Relaxed surfaces of CaN2Ti2C (P-3m1)

Miller indices refer to the conventional cell with roughly a = 3.1 Å, c = 7.8 Å. A slab's termination, or an adsorbate's site, needn't be the most stable one. Unless it was free, the lattice is the bulk crystal's, which may come from another functional.

A (01-12) slab (5 C, 5 Ca, 10 N and 10 Ti atoms), relaxed in r2SCAN:
30
Lattice="3.0976 0 0 0 9.6101 0 0 0 24.2387" pbc="T T F"
Ca 0 9.562 7.427
N 1.549 1.891 7.562
Ti 0 3.221 7.805
C 1.549 4.831 7.754
N 1.549 7.751 7.829
Ti 0 6.306 7.878
N 0 3.299 9.758
Ca 1.549 1.435 9.871
Ti 1.549 4.757 9.916
C 0 6.291 9.904
Ti 1.549 7.902 9.879
N 0 9.247 10
N 1.549 4.843 11.971
Ca 0 2.995 12.119
Ti 0 6.276 12.083
C 1.549 7.8 12.119
Ti 0 9.325 12.156
N 1.549 1.148 12.268
N 0 6.354 14.239
Ti 1.549 1.234 14.323
C 0 9.31 14.335
Ca 1.549 4.556 14.367
Ti 1.549 7.699 14.36
N 0 2.692 14.48
Ti 0 2.77 16.433
N 1.549 7.85 16.41
Ti 0 9.294 16.361
C 1.549 1.16 16.485
N 1.549 4.1 16.677
Ca 0 6.038 16.812

A (01-11) slab (10 C, 10 Ca, 20 N and 20 Ti atoms), relaxed in r2SCAN with the first 22 atoms held:
60
Lattice="6.1953 0 0 -1.5488 8.4122 0 0 0 27.3994" pbc="T T F"
Ti 1.549 6.974 11.768
Ti 4.646 6.974 11.768
N 0 8.31 12.262
N 3.098 8.31 12.262
Ca 0 1.711 12.595
Ca 3.098 1.711 12.595
N 1.549 3.524 12.929
N 4.646 3.524 12.929
Ti 0 4.86 13.423
Ti 3.098 4.86 13.423
C 1.549 6.345 13.866
C 4.646 6.345 13.866
Ti 0 7.83 14.31
Ti 3.098 7.83 14.31
N 0 0.753 14.804
N 3.098 0.753 14.804
Ca 1.549 2.566 15.138
Ca 4.646 2.566 15.138
N 0 4.379 15.471
N 3.098 4.379 15.471
Ti 1.549 5.715 15.965
Ti 4.646 5.715 15.965
Ca 0 0.335 7.207
Ca 3.098 0.336 7.207
N 1.549 1.836 7.831
N 4.646 1.836 7.829
Ti 0 3.149 8.515
Ti 3.097 3.148 8.516
C 1.549 4.6 8.811
C 4.646 4.597 8.816
Ti 0.001 6.028 9.336
Ti 3.097 6.028 9.337
N 1.549 7.423 9.471
N 4.646 7.426 9.456
Ca 1.548 0.768 9.986
Ca 4.647 0.768 9.986
N 0 2.637 10.379
N 3.097 2.637 10.379
Ti 1.549 3.997 10.943
Ti 4.646 3.996 10.94
C 0.001 5.496 11.292
C 3.097 5.496 11.293
C 0.003 7.226 16.394
C 3.095 7.229 16.391
Ti 0 0.268 16.737
Ti 3.098 0.35 16.733
N 1.59 1.635 17.39
N 4.607 1.637 17.39
Ca 3.095 3.524 17.886
Ca 0.002 3.508 17.971
N 1.558 5.328 18.001
N 4.638 5.301 18.02
Ti -0.026 6.591 18.314
Ti 3.121 6.594 18.311
C 4.648 7.957 18.837
C 1.55 7.955 19.243
Ti 1.346 0.979 19.256
Ti 4.852 0.981 19.255
N 0.003 2.103 19.852
N 3.099 0.598 20.05

A (01-13) slab (12 C, 12 Ca, 24 N and 24 Ti atoms), relaxed in r2SCAN:
72
Lattice="6.1953 0 0 -1.5488 11.3286 0 0 0 26.3481" pbc="T T F"
Ca 4.641 10.793 7.321
N 3.136 9.37 8.04
N -0.037 9.39 8.079
Ti 4.647 8.017 8.4
Ti 1.549 8.144 8.356
C 0.004 6.576 8.525
C 3.092 6.59 8.59
N 3.102 3.717 8.93
Ti 1.543 5.11 8.91
Ti 4.65 5.074 8.926
N -0.007 3.699 8.959
Ca 4.625 1.9 9.247
Ca 1.563 1.906 9.253
N -0.005 0.101 9.613
N 3.096 0.137 9.927
Ti 0.007 10.084 9.964
Ti 3.09 10.092 9.986
C 1.544 8.528 10.337
C 4.65 8.505 10.376
Ti 0.007 7.01 10.705
Ti 3.094 6.99 10.671
N 4.645 5.543 10.824
N 1.546 5.557 10.816
Ca 0.001 3.746 11.317
Ca 3.089 3.739 11.306
N 1.531 1.996 11.743
N 4.65 2.002 11.788
Ti 3.101 0.605 11.888
Ti 0.001 0.662 12.011
C -0.01 10.443 12.245
C 3.105 10.425 12.177
Ti 1.574 8.933 12.492
Ti 4.63 8.955 12.456
N 0.011 7.485 12.644
N 3.09 7.513 12.676
Ca 1.554 5.711 13.176
Ca 4.642 5.723 13.172
N -0.011 3.949 13.704
N 3.105 3.922 13.672
Ti 1.565 2.479 13.892
Ti 4.621 2.501 13.856
C 0.01 0.992 14.103
C 3.09 1.01 14.171
Ti -0.001 10.773 14.338
Ti 3.094 10.829 14.46
N 1.545 9.433 14.56
N 4.664 9.438 14.605
Ca -0.001 7.688 15.031
Ca 3.107 7.695 15.042
N 1.551 5.891 15.524
N 4.649 5.877 15.532
Ti -0.007 4.425 15.643
Ti 3.102 4.444 15.677
C 1.545 2.93 15.972
C 4.651 2.907 16.011
Ti 3.105 1.343 16.362
Ti -0.007 1.35 16.384
N 3.1 11.298 16.421
N 1.554 0.005 16.735
Ca 1.57 9.535 17.102
Ca 4.632 9.529 17.095
Ti 4.652 6.324 17.438
Ti 1.546 6.361 17.422
N 0.007 7.735 17.389
N 3.093 7.717 17.418
C 3.103 4.844 17.758
C -0.004 4.859 17.823
Ti 1.548 3.417 17.948
Ti 4.646 3.29 17.992
N 0.037 2.045 18.27
N 3.059 2.064 18.308
Ca 1.555 0.641 19.027
